Relaxed structures from a DFT study of interstitial H near the interface of Si3N4 on the polar faces of Al0.25Ga0.75N

They can include metastable forms and reference structures, such as a clean host or a free molecule. Learned potentials proposed many of the starting structures, and made any amorphous part.

A periodic cell (Al20Ga55H22N146Si50, charge +1), relaxed in r2SCAN:
293
Lattice="11.4786 0 0 -0.4415 11.4701 0 -0.3003 -0.2072 23.7841" pbc="T T T"
H 7.269 10.322 0.022
N 10.196 1.204 0.475
N 0.041 6.635 0.539
N 9.173 4.412 0.681
N 6.989 1.984 0.784
N 3.832 2.718 0.837
N 0.749 3.525 0.839
N 6.087 5.03 0.768
N 2.125 8.902 0.84
N 10.562 9.685 0.819
N 4.303 11.085 0.78
N 1.636 0.421 0.945
N 3.1 5.809 0.946
N 8.302 7.375 0.918
N 5.243 8.047 0.91
N 7.467 10.427 1.006
Ga 8.74 2.502 1.241
Ga 10.139 7.862 1.327
Al 9.249 10.972 1.311
Ga 6.536 0.282 1.425
Ga 3.358 0.897 1.44
Al 0.404 1.682 1.353
Ga 5.688 3.192 1.399
Ga 10.95 4.876 1.398
Ga 7.834 5.576 1.443
Al 4.762 6.274 1.449
Ga 1.791 7.053 1.371
Al 0.839 10.192 1.411
Ga 2.578 4.101 1.456
Ga 6.986 8.636 1.542
Ga 3.901 9.334 1.495
N 9.227 10.941 3.231
N 0.359 1.758 3.271
N 8.79 2.518 3.253
N 10.965 4.849 3.311
N 10.103 7.846 3.289
N 0.862 10.08 3.323
N 6.527 0.21 3.374
N 3.492 0.957 3.387
N 5.662 3.324 3.359
N 2.576 4.059 3.405
N 7.825 5.551 3.367
N 4.825 6.333 3.372
N 1.736 7.116 3.371
N 3.897 9.325 3.422
N 6.948 8.617 3.452
Ga 1.684 0.449 3.916
Ga 10.098 1.245 3.937
Ga 6.998 2.017 3.929
Ga 9.202 4.29 3.946
Al 3.042 5.832 3.919
Ga 10.548 9.652 3.923
Ga 3.902 2.756 3.986
Ga 0.805 3.521 3.961
Al 6.087 5.06 3.97
Ga -0.032 6.613 3.985
Ga 8.333 7.346 3.97
Al 5.216 8.082 4.012
Al 2.138 8.86 3.994
Ga 7.456 10.438 3.966
Ga 4.344 11.147 4.034
N 3 5.846 5.849
N 1.697 0.463 5.895
N 10.101 1.23 5.894
N 6.989 1.96 5.907
N 3.896 2.751 5.934
N 0.777 3.546 5.92
N 9.254 4.303 5.899
N 6.108 5.046 5.858
N -0.029 6.561 5.939
N 8.337 7.363 5.91
N 5.191 8.133 5.896
N 2.166 8.855 5.9
N 10.538 9.654 5.879
N 7.423 10.459 5.924
N 4.371 11.132 5.992
Al 6.549 0.216 6.53
Ga 8.766 2.504 6.503
Ga 5.67 3.264 6.526
Ga 2.57 4.054 6.517
Al 10.985 4.805 6.515
Ga 7.876 5.561 6.488
Ga 4.774 6.322 6.511
Al 1.722 7.097 6.485
Ga 10.116 7.876 6.522
Ga 6.979 8.644 6.495
Al 3.894 9.369 6.523
Ga 0.833 10.149 6.542
Ga 9.215 10.919 6.533
Ga 3.456 0.965 6.562
Ga 0.389 1.741 6.552
N 6.54 0.219 8.449
N 10.997 4.792 8.414
N 7.83 5.557 8.428
N 1.728 7.096 8.378
N 6.947 8.626 8.447
N 3.923 9.333 8.422
N 3.43 0.999 8.54
N 0.424 1.702 8.531
N 8.765 2.507 8.452
N 5.633 3.289 8.492
N 2.614 4.007 8.484
N 4.828 6.317 8.475
N 10.109 7.913 8.469
N 0.85 10.195 8.523
N 9.219 10.917 8.492
Ga 9.205 4.32 9.017
Al 6.111 5.039 9.04
Ga -0.038 6.603 9.018
Ga 8.319 7.361 9.005
Al 5.225 8.089 9.021
Ga 10.095 1.239 9.098
Ga 6.989 2.014 9.068
Al 3.901 2.761 9.098
Ga 0.844 3.52 9.127
Ga 3.022 5.816 9.082
Ga 2.149 8.855 9.101
Ga 7.439 10.402 9.063
Ga 4.311 11.132 9.066
Al 1.721 0.455 9.168
Ga 10.565 9.691 9.176
N 9.198 4.323 10.942
N 6.134 5.008 10.938
N -0.02 6.644 10.943
N 8.344 7.388 10.918
N 5.211 8.084 10.915
N 10.074 1.298 11.05
N 3.908 2.77 11.006
N 2.965 5.844 11.035
N 7.441 10.412 11.043
N 4.29 11.046 11.046
N 1.7 0.456 11.106
N 7.049 2.002 11.062
N 0.82 3.498 11.134
N 2.172 8.804 11.076
N 10.566 9.755 11.204
Ga 6.51 0.204 11.493
Ga 10.969 4.871 11.521
Ga 4.783 6.269 11.547
Al 8.804 2.594 11.565
Ga 5.671 3.249 11.617
Ga 7.867 5.628 11.575
Ga 10.1 7.901 11.597
Ga 6.984 8.592 11.555
Al 3.913 9.242 11.582
Ga 3.478 0.986 11.704
Al 0.356 1.712 11.655
Al 1.663 7.066 11.668
Ga 9.151 11.023 11.727
Ga 2.6 4.066 11.781
Ga 0.944 10.116 11.871
H 0.219 1.506 13.232
H 3.797 1.141 13.295
N 6.1 0.063 13.427
N 8.947 2.961 13.37
N 10.785 5.205 13.449
N 5.011 6.112 13.445
N 6.969 8.298 13.448
H 4.917 10.851 13.366
N 8.067 5.782 13.495
N 1.378 7.136 13.541
N 9.985 7.826 13.491
N 4.044 8.681 13.565
N 5.586 3.171 13.736
N 2.953 4.279 13.656
N 9.015 0.008 13.811
N 1.574 9.822 13.818
H 6.559 3.438 13.935
H -0.024 4.539 13.869
Si 9.144 4.58 13.931
Si 8.39 7.428 14.005
Si 5.492 7.61 14.046
Si -0.229 6.84 14.115
H 4.161 9.535 14.123
Si 4.546 4.676 14.216
H 0.442 2.653 14.292
Si 2.349 8.317 14.322
H 9.33 10.978 14.345
Si 5.573 1.447 14.509
Si 8.862 1.744 14.544
Si 6.993 11.202 14.546
N 0.551 3.39 15.001
N 7.258 1.403 15.088
Si 2.17 3.905 15.118
Si 0.888 10.6 15.108
N 1.524 0.805 15.365
N 10.661 10.655 15.525
N 9.194 4.32 15.597
N 3.387 2.735 15.693
N 8.457 7.867 15.712
N 4.661 0.461 15.756
N 10.093 1.843 15.76
N 5.678 7.661 15.755
N 6.56 10.177 15.787
N 4.698 4.849 15.945
N -0.392 6.796 15.866
Si 10.614 3.466 16.027
N 2.795 8.042 16.005
Si -0.104 0.813 16.134
Si 3.01 1.182 16.142
H 9.024 5.107 16.211
N 1.942 5.256 16.242
Si 7.028 8.583 16.305
N 1.272 10.021 16.747
Si 4.534 3.36 16.845
Si 9.799 7.588 16.752
Si 4.358 7.928 16.751
Si 5.256 10.867 16.804
H 6.452 2.108 16.961
Si 0.491 5.756 17.006
Si 3.428 5.403 17.058
Si -0.38 10.204 17.151
N 4.226 9.58 17.377
N 11.069 4.214 17.467
Si 2.49 9.162 17.459
N 5.689 2.376 17.583
H 6.808 6.05 17.691
N 2.585 1.357 17.784
N 10.286 8.923 17.792
N -0.151 0.324 17.856
N 9.393 6.436 17.941
N 6.841 0.13 18.032
N 3.479 4.007 18.048
N 4.044 6.707 17.956
N 7.071 8.778 18.01
H 2.024 0.622 18.189
N 0.601 6.754 18.438
H 8.716 2.15 18.563
Si 7.923 5.994 18.651
Si 7.365 10.369 18.745
Si 2.667 2.733 18.797
Si 10.057 3.891 18.91
Si 5.894 1.286 19.025
N 9.642 2.212 18.977
N 8.351 4.431 19.197
Si 10.564 6.515 19.227
N 2.1 8.852 19.191
Si 10.358 0.691 19.28
N 8.972 10.679 19.358
Si 10.103 9.3 19.499
Si 6.497 8.13 19.58
Si 4.269 6.281 19.683
N 4.972 -0.067 19.811
N 1.302 3.029 19.829
Si 1.599 7.27 19.798
N 10.929 4.981 19.93
N 3.831 2.293 19.958
N 5.419 4.906 20.015
N 2.559 5.862 20.128
N 7.495 6.866 20.102
N 4.888 7.928 20.127
N 6.403 2.481 20.235
N 9.895 7.774 20.171
N 6.636 9.759 20.178
Si 7.109 4.051 20.301
N 2.136 0.324 20.361
N -0.035 9.895 20.45
Si 1.71 10.068 20.439
Si 1.123 4.657 20.474
Si 4.893 3.374 20.615
Si 3.769 0.739 20.655
Si 4.775 9.736 20.666
Si 1.121 1.598 20.915
N 10.983 0.938 20.998
H -0.395 10.707 20.967
Si 8.693 7.376 21.327
N 0.701 7.372 21.414
H 0.158 8.235 21.373
N 3.131 9.883 21.533
Si 7.257 10.099 21.779
N 8.362 0.288 22.016
N 7.343 4.329 22.037
N 0.772 4.832 22.185
N 9.545 6.033 22.216
N 8.204 8.751 22.177
N 4.068 0.947 22.331
N 4.5 3.651 22.267
N 5.525 10.15 22.265
H 7.558 0.833 22.351
Si 9.802 1.261 22.378
N 1.664 2.298 22.398
N 10.104 3.04 22.378
H 5.462 6.145 22.394
Si -0.164 6.245 22.504
Si 8.954 4.409 22.691
Si 5.758 4.756 22.8
Si 4.045 10.833 22.816
Si 3.418 2.416 22.903
Si 0.366 3.354 22.9
H 1.902 8.676 23.602
H 10.211 9.456 23.578
H 7.943 7.326 23.691
H 4.972 7.899 23.674

A periodic cell (Al20Ga55H22N146Si50, charge +1), relaxed in r2SCAN:
293
Lattice="11.4786 0 0 -0.4415 11.4701 0 -0.3003 -0.2072 23.7841" pbc="T T T"
H 7.249 10.33 0.016
N 10.196 1.203 0.473
N 0.042 6.633 0.539
N 9.174 4.409 0.68
N 6.989 1.985 0.774
N 3.833 2.719 0.835
N 0.749 3.523 0.838
N 6.09 5.032 0.765
N 2.124 8.902 0.832
N 10.56 9.684 0.81
N 4.305 11.084 0.78
N 1.635 0.42 0.94
N 3.101 5.809 0.937
N 8.302 7.373 0.912
N 5.241 8.046 0.9
N 7.464 10.427 0.998
Ga 8.738 2.503 1.236
Al 0.403 1.681 1.35
Ga 10.137 7.861 1.321
Al 9.245 10.97 1.301
Ga 6.536 0.286 1.42
Ga 3.357 0.898 1.432
Ga 5.689 3.194 1.391
Ga 2.578 4.102 1.448
Ga 10.95 4.875 1.395
Ga 7.835 5.576 1.439
Al 4.762 6.274 1.441
Ga 1.792 7.053 1.366
Al 0.837 10.191 1.401
Ga 6.984 8.636 1.53
Ga 3.9 9.332 1.487
N 8.784 2.522 3.244
N 9.222 10.941 3.22
N 0.353 1.76 3.264
N 5.659 3.327 3.349
N 10.96 4.85 3.305
N 10.098 7.847 3.283
N 0.856 10.08 3.315
N 6.524 0.214 3.365
N 3.487 0.96 3.378
N 2.573 4.062 3.395
N 7.821 5.552 3.362
N 4.821 6.334 3.363
N 1.733 7.117 3.364
N 6.943 8.618 3.44
N 3.893 9.324 3.413
Ga 1.679 0.45 3.902
Ga 10.089 1.247 3.923
Ga 6.993 2.02 3.921
Ga 9.197 4.292 3.94
Al 3.04 5.834 3.911
Ga 10.54 9.654 3.913
Ga 3.9 2.761 3.973
Ga 0.801 3.526 3.95
Al 6.083 5.062 3.964
Ga -0.036 6.614 3.976
Ga 8.326 7.347 3.962
Al 5.213 8.082 4.002
Al 2.133 8.86 3.982
Ga 7.449 10.438 3.953
Ga 4.341 11.148 4.018
N 2.996 5.849 5.84
N 1.686 0.468 5.882
N 10.085 1.236 5.876
N 6.98 1.965 5.895
N 3.891 2.761 5.917
N 0.77 3.556 5.906
N 9.245 4.307 5.893
N 6.1 5.049 5.852
N -0.036 6.563 5.929
N 8.326 7.364 5.901
N 5.187 8.133 5.884
N 2.159 8.857 5.89
N 10.526 9.657 5.871
N 7.411 10.46 5.908
N 4.364 11.134 5.971
Al 6.54 0.221 6.515
Ga 3.454 0.973 6.532
Ga 0.371 1.752 6.523
Ga 8.752 2.508 6.497
Ga 5.663 3.267 6.522
Ga 2.565 4.058 6.506
Al 10.975 4.809 6.506
Ga 7.866 5.563 6.485
Ga 4.77 6.325 6.507
Al 1.715 7.096 6.47
Ga 10.103 7.872 6.504
Ga 6.97 8.649 6.49
Al 3.892 9.372 6.503
Ga 0.824 10.15 6.518
Ga 9.196 10.927 6.513
N 6.525 0.224 8.424
N 8.746 2.511 8.444
N 10.982 4.8 8.407
N 7.818 5.559 8.426
N 1.72 7.093 8.366
N 6.937 8.632 8.442
N 3.921 9.336 8.399
N 3.423 1.014 8.497
N 0.397 1.723 8.493
N 5.625 3.293 8.485
N 2.606 4.013 8.473
N 4.822 6.323 8.473
N 10.093 7.904 8.451
N 0.834 10.197 8.512
N 9.19 10.93 8.468
Ga 9.19 4.318 9.016
Al 6.101 5.039 9.043
Ga -0.046 6.606 9.008
Ga 8.301 7.361 9.001
Al 5.217 8.096 9.022
Ga 4.301 11.145 9.047
Al 1.708 0.493 9.081
Ga 10.076 1.248 9.084
Ga 6.972 2.006 9.078
Al 3.894 2.766 9.088
Ga 0.835 3.53 9.11
Ga 3.02 5.816 9.078
Ga 2.159 8.85 9.052
Ga 10.517 9.688 9.109
Ga 7.41 10.417 9.067
N 9.187 4.32 10.944
N 6.122 5.008 10.945
N -0.02 6.648 10.938
N 8.334 7.387 10.916
N 5.198 8.098 10.918
N 1.671 0.506 11
N 10.06 1.307 11.036
N 3.895 2.769 10.994
N 2.963 5.851 11.031
N 7.412 10.421 11.036
N 4.247 11.057 10.994
N 7.03 1.987 11.055
N 0.816 3.509 11.117
N 2.165 8.816 11.057
N 10.51 9.751 11.147
Ga 10.96 4.868 11.508
Ga 0.883 10.172 11.485
Ga 6.448 0.18 11.585
Al 0.337 1.732 11.627
Al 8.775 2.587 11.567
Ga 5.662 3.233 11.621
Ga 7.856 5.626 11.578
Ga 4.78 6.279 11.555
Ga 10.089 7.889 11.58
Ga 6.977 8.605 11.555
Al 3.92 9.283 11.598
Ga 3.458 0.977 11.687
Al 1.665 7.065 11.663
Ga 9.105 11.046 11.728
Ga 2.603 4.064 11.78
H 0.263 1.497 13.205
H 3.557 1.048 13.263
N 6.09 0.033 13.425
N 8.94 2.942 13.379
N 10.796 5.179 13.444
N 6.99 8.295 13.448
N 8.095 5.788 13.495
N 5.003 6.124 13.458
N 10.033 7.824 13.488
N 1.41 7.102 13.55
N 4.034 8.7 13.575
N 5.58 3.14 13.732
N 2.961 4.28 13.657
H 0.528 9.196 13.71
N 9.028 -0.006 13.793
H 6.557 3.393 13.927
H -0.015 4.505 13.856
Si 9.146 4.561 13.932
N 1.418 9.668 13.925
Si 8.415 7.431 14.006
H 4.235 9.63 13.985
Si -0.209 6.792 14.121
Si 5.506 7.624 14.051
Si 4.561 4.662 14.217
H 0.463 2.641 14.301
H 9.322 10.963 14.336
Si 2.429 8.222 14.375
Si 5.646 1.362 14.48
Si 6.961 11.18 14.48
Si 8.856 1.72 14.562
N 0.566 3.382 15.006
Si 2.185 3.901 15.123
N 7.285 1.382 15.156
Si 0.911 10.613 15.233
N 1.557 0.802 15.391
N 9.211 4.317 15.599
N 10.693 10.643 15.584
N 3.389 2.746 15.709
N 8.488 7.876 15.71
N 4.673 0.463 15.776
N 10.111 1.834 15.764
N 5.705 7.66 15.76
N 6.596 10.179 15.788
N 4.717 4.848 15.948
N -0.371 6.787 15.871
Si 10.626 3.459 16.029
N 2.827 8.022 16.047
Si -0.095 0.815 16.169
Si 3.053 1.191 16.161
H 9.042 5.105 16.211
N 1.958 5.255 16.251
Si 7.054 8.596 16.302
Si 4.555 3.357 16.848
Si 9.82 7.588 16.759
Si 4.404 7.92 16.779
N 1.309 10.03 16.832
Si 5.286 10.865 16.793
H 6.451 2.084 16.946
Si 0.509 5.744 17.02
Si 3.45 5.399 17.064
Si -0.358 10.209 17.218
N 4.261 9.57 17.396
N 11.081 4.204 17.472
Si 2.535 9.151 17.509
N 5.708 2.372 17.587
H 6.824 6.047 17.689
N 2.609 1.36 17.798
N 10.308 8.912 17.818
N -0.137 0.334 17.89
N 9.409 6.433 17.944
N 6.86 0.123 18.04
N 4.075 6.697 17.971
N 7.093 8.77 18.013
N 3.501 4.008 18.058
H 2.084 0.609 18.219
N 0.618 6.746 18.45
H 8.724 2.143 18.559
Si 7.936 5.992 18.651
Si 7.379 10.362 18.748
Si 2.681 2.738 18.804
Si 10.065 3.885 18.915
Si 5.918 1.279 19.022
N 9.642 2.207 18.991
N 8.361 4.429 19.198
Si 10.577 6.509 19.233
N 2.126 8.835 19.223
Si 10.36 0.691 19.305
N 8.986 10.671 19.372
Si 10.111 9.29 19.525
Si 6.51 8.125 19.584
Si 4.287 6.272 19.696
N 4.982 -0.067 19.815
N 1.305 3.024 19.828
Si 1.614 7.256 19.818
N 10.938 4.974 19.935
N 3.827 2.299 19.98
N 5.435 4.9 20.024
N 2.575 5.851 20.14
N 7.506 6.86 20.103
N 4.903 7.922 20.138
N 6.412 2.476 20.238
N 9.908 7.762 20.184
N 6.646 9.754 20.181
Si 7.118 4.047 20.3
N 2.148 0.315 20.369
Si 1.132 4.647 20.48
N -0.021 9.886 20.467
Si 1.726 10.06 20.46
Si 4.905 3.368 20.621
Si 3.781 0.741 20.658
Si 4.789 9.735 20.672
Si 1.133 1.593 20.916
N 10.993 0.933 21.01
H -0.378 10.707 20.976
Si 8.7 7.367 21.333
N 0.713 7.364 21.426
H 0.174 8.229 21.385
N 3.146 9.877 21.547
Si 7.269 10.095 21.781
N 8.372 0.285 22.013
N 7.351 4.325 22.037
N 0.778 4.827 22.189
N 9.551 6.025 22.219
N 8.216 8.746 22.177
H 7.565 0.83 22.342
N 4.078 0.946 22.334
N 4.51 3.651 22.271
N 5.538 10.151 22.27
Si 9.807 1.258 22.384
N 1.672 2.296 22.399
N 10.109 3.036 22.378
H 5.474 6.146 22.391
Si -0.159 6.239 22.508
Si 8.96 4.403 22.691
Si 5.767 4.757 22.797
Si 4.057 10.833 22.819
Si 3.426 2.416 22.901
Si 0.371 3.348 22.9
H 1.901 8.674 23.594
H 10.207 9.452 23.57
H 7.943 7.325 23.685
H 4.968 7.897 23.663

A periodic cell (Al20Ga55H22N146Si50, charge -1), relaxed in r2SCAN:
293
Lattice="11.4786 0 0 -0.4415 11.4701 0 -0.3003 -0.2072 23.7841" pbc="T T T"
H 7.288 10.319 0.01
N 10.203 1.204 0.468
N 0.046 6.634 0.536
N 9.177 4.41 0.675
N 6.996 1.982 0.769
N 3.837 2.718 0.83
N 0.755 3.525 0.834
N 6.095 5.028 0.762
N 2.136 8.9 0.824
N 10.571 9.683 0.806
N 4.309 11.083 0.771
N 1.645 0.418 0.93
N 3.111 5.807 0.928
N 8.309 7.372 0.91
N 5.251 8.044 0.896
N 7.476 10.426 0.995
Ga 8.746 2.5 1.238
Al 0.414 1.68 1.345
Ga 10.146 7.86 1.323
Al 9.259 10.97 1.303
Ga 6.544 0.28 1.415
Ga 3.367 0.896 1.431
Ga 5.696 3.189 1.392
Ga 10.955 4.874 1.393
Ga 7.84 5.574 1.439
Al 4.771 6.271 1.442
Ga 1.801 7.05 1.361
Al 0.85 10.189 1.399
Ga 2.587 4.102 1.45
Ga 6.993 8.635 1.531
Ga 3.911 9.333 1.486
N 8.8 2.514 3.241
N 9.241 10.937 3.217
N 0.372 1.755 3.256
N 5.675 3.32 3.348
N 10.975 4.843 3.3
N 10.114 7.84 3.279
N 0.876 10.075 3.306
N 6.54 0.207 3.359
N 3.506 0.954 3.373
N 2.59 4.058 3.395
N 7.834 5.545 3.358
N 4.837 6.33 3.362
N 1.751 7.111 3.353
N 6.958 8.614 3.436
N 3.913 9.321 3.408
Ga 1.699 0.445 3.91
Ga 10.111 1.242 3.931
Ga 7.01 2.011 3.932
Ga 9.212 4.284 3.944
Al 3.056 5.83 3.921
Ga 10.561 9.649 3.918
Ga 3.916 2.753 3.984
Ga 0.818 3.516 3.958
Al 6.098 5.055 3.97
Ga -0.016 6.606 3.976
Ga 8.339 7.342 3.965
Al 5.23 8.079 4.011
Al 2.154 8.854 3.984
Ga 7.468 10.434 3.961
Ga 4.36 11.143 4.032
N 3.019 5.844 5.841
N 1.716 0.46 5.872
N 10.116 1.227 5.875
N 7.005 1.952 5.897
N 3.915 2.747 5.921
N 0.795 3.541 5.906
N 9.267 4.295 5.887
N 6.12 5.038 5.852
N -0.006 6.548 5.917
N 8.342 7.354 5.893
N 5.212 8.13 5.888
N 2.189 8.847 5.879
N 10.555 9.645 5.862
N 7.44 10.453 5.905
N 4.392 11.127 5.981
Al 6.573 0.206 6.543
Ga 8.781 2.493 6.514
Ga 5.688 3.254 6.537
Ga 2.59 4.05 6.518
Al 10.999 4.796 6.511
Ga 7.889 5.551 6.495
Ga 4.794 6.321 6.52
Al 1.74 7.095 6.487
Ga 10.127 7.855 6.499
Ga 6.997 8.647 6.512
Al 3.912 9.363 6.528
Ga 0.859 10.143 6.53
Ga 9.229 10.915 6.531
Ga 3.473 0.96 6.565
Ga 0.405 1.732 6.551
N 6.576 0.204 8.444
N 8.781 2.492 8.447
N 11.007 4.778 8.398
N 7.844 5.54 8.425
N 1.746 7.097 8.373
N 10.118 7.865 8.416
N 3.945 9.329 8.414
N 3.451 0.997 8.522
N 0.447 1.696 8.508
N 5.654 3.278 8.491
N 2.639 4.009 8.47
N 4.852 6.32 8.475
N 6.974 8.634 8.453
N 0.885 10.191 8.479
N 9.247 10.911 8.465
Ga 9.22 4.298 9.035
Ga -0.02 6.587 9.016
Ga 8.333 7.349 9.008
Al 5.25 8.099 9.039
Ga 10.12 1.226 9.119
Ga 7.008 1.99 9.106
Al 3.919 2.755 9.103
Ga 0.865 3.515 9.117
Al 6.126 5.029 9.053
Ga 3.041 5.819 9.091
Ga 2.17 8.863 9.128
Ga 10.592 9.645 9.107
Ga 7.491 10.413 9.135
Ga 4.346 11.132 9.078
Al 1.74 0.446 9.164
N 6.14 5.001 10.942
N 0.009 6.607 10.935
N 8.348 7.362 10.913
N 5.239 8.104 10.923
N 10.116 1.322 11.042
N 3.918 2.766 11.001
N 9.208 4.301 10.958
N 2.989 5.851 11.035
N 10.614 9.624 11.016
N 4.314 11.054 11.015
N 1.716 0.461 11.083
N 7.062 1.981 11.072
N 0.851 3.51 11.087
N 2.19 8.823 11.09
N 7.55 10.43 11.101
Ga 10.989 4.847 11.523
Ga 6.542 0.153 11.623
Al 8.815 2.558 11.601
Ga 5.687 3.229 11.631
Ga 7.874 5.613 11.582
Ga 4.806 6.286 11.554
Ga 10.117 7.869 11.557
Ga 7.027 8.624 11.57
Al 3.937 9.277 11.611
Ga 3.503 0.962 11.698
Al 0.391 1.725 11.661
Al 1.682 7.084 11.669
Ga 2.613 4.064 11.773
Ga 0.859 10.142 11.89
Ga 9.407 11.009 11.851
H 10.741 11.13 12.895
H 0.384 1.824 13.229
H 3.78 1.163 13.298
N 6.063 0.025 13.439
N 8.912 2.951 13.414
N 10.792 5.201 13.451
N 8.076 5.783 13.499
N 5 6.12 13.455
N 1.397 7.153 13.546
N 9.996 7.825 13.469
N 6.977 8.284 13.454
N 4.059 8.7 13.564
N 5.547 3.169 13.707
N 2.932 4.286 13.659
N 1.574 9.829 13.835
N 8.925 0.068 13.931
H 6.518 3.399 13.95
H -0.022 4.541 13.884
Si 9.14 4.573 13.938
Si 8.399 7.431 13.996
Si 5.487 7.627 14.042
H 4.261 9.637 13.954
Si -0.215 6.85 14.103
Si 4.539 4.668 14.202
H 0.422 2.703 14.286
Si 2.379 8.353 14.318
Si 5.516 1.36 14.43
H 9.243 11.018 14.407
Si 6.894 11.241 14.544
Si 8.766 1.747 14.621
N 0.533 3.412 15.04
Si 2.155 3.91 15.123
Si 0.849 10.611 15.096
N 7.155 1.449 15.189
N 1.476 0.816 15.377
N 9.192 4.349 15.612
N 10.634 10.648 15.569
N 3.348 2.735 15.707
N 8.462 7.885 15.709
N 4.599 0.45 15.781
N 10.05 1.863 15.814
N 5.68 7.658 15.761
N 6.534 10.187 15.808
N 4.693 4.833 15.942
N -0.39 6.808 15.866
Si 10.597 3.476 16.044
N 2.798 8.052 16.015
Si -0.146 0.816 16.14
Si 2.976 1.175 16.145
H 9.038 5.152 16.206
N 1.944 5.267 16.255
Si 7.022 8.605 16.29
Si 9.8 7.607 16.747
Si 4.518 3.34 16.834
Si 4.361 7.934 16.753
N 1.274 10.044 16.756
Si 5.223 10.868 16.788
H 6.381 2.05 16.902
Si 0.49 5.765 17.003
Si 3.438 5.399 17.053
Si -0.37 10.215 17.172
Si 2.491 9.172 17.448
N 4.227 9.572 17.413
N 11.057 4.229 17.484
N 5.673 2.362 17.582
H 6.8 6.056 17.694
N 2.558 1.364 17.797
N 10.301 8.925 17.811
N -0.158 0.331 17.881
N 9.387 6.455 17.942
N 6.84 0.126 18.038
N 4.052 6.702 17.956
N 7.08 8.772 18.01
N 3.481 4.009 18.056
H 1.976 0.642 18.193
N 0.598 6.754 18.447
H 8.753 2.15 18.485
Si 7.92 6.005 18.645
Si 7.361 10.366 18.734
Si 2.65 2.744 18.793
Si 10.052 3.898 18.916
Si 5.912 1.285 19.004
N 9.626 2.217 19.003
N 8.344 4.441 19.195
Si 10.557 6.524 19.223
N 2.092 8.855 19.195
Si 10.347 0.694 19.286
N 8.964 10.678 19.374
Si 10.101 9.305 19.506
Si 6.492 8.132 19.57
Si 4.264 6.287 19.674
N 4.967 -0.049 19.812
N 1.274 3.037 19.825
Si 1.595 7.276 19.796
N 10.914 4.993 19.944
N 3.781 2.321 19.994
N 5.416 4.914 20.021
N 2.555 5.867 20.133
N 7.49 6.87 20.104
N 4.885 7.931 20.129
N 6.383 2.488 20.227
N 9.894 7.778 20.18
N 6.628 9.761 20.173
Si 7.099 4.054 20.29
N 2.131 0.325 20.372
Si 1.708 10.069 20.439
Si 1.111 4.664 20.469
N -0.038 9.895 20.469
Si 3.762 0.755 20.65
Si 4.881 3.381 20.608
Si 4.773 9.746 20.654
Si 1.118 1.605 20.909
N 10.979 0.941 21.006
H -0.395 10.711 20.982
Si 8.686 7.381 21.324
N 0.701 7.377 21.423
H 0.16 8.242 21.382
N 3.131 9.882 21.533
Si 7.253 10.103 21.768
N 8.36 0.291 22.018
N 7.345 4.326 22.031
N 0.769 4.837 22.184
N 9.539 6.038 22.222
N 8.198 8.755 22.177
N 4.066 0.948 22.33
N 4.505 3.656 22.268
N 5.525 10.156 22.26
H 7.559 0.833 22.366
Si 9.803 1.263 22.374
N 1.664 2.304 22.395
N 10.106 3.044 22.377
H 5.473 6.147 22.394
Si -0.168 6.249 22.5
Si 8.955 4.411 22.685
Si 5.764 4.755 22.794
Si 4.045 10.834 22.807
Si 3.421 2.42 22.894
Si 0.368 3.357 22.895
H 1.914 8.673 23.587
H 10.218 9.451 23.566
H 7.952 7.322 23.684
H 4.979 7.894 23.66
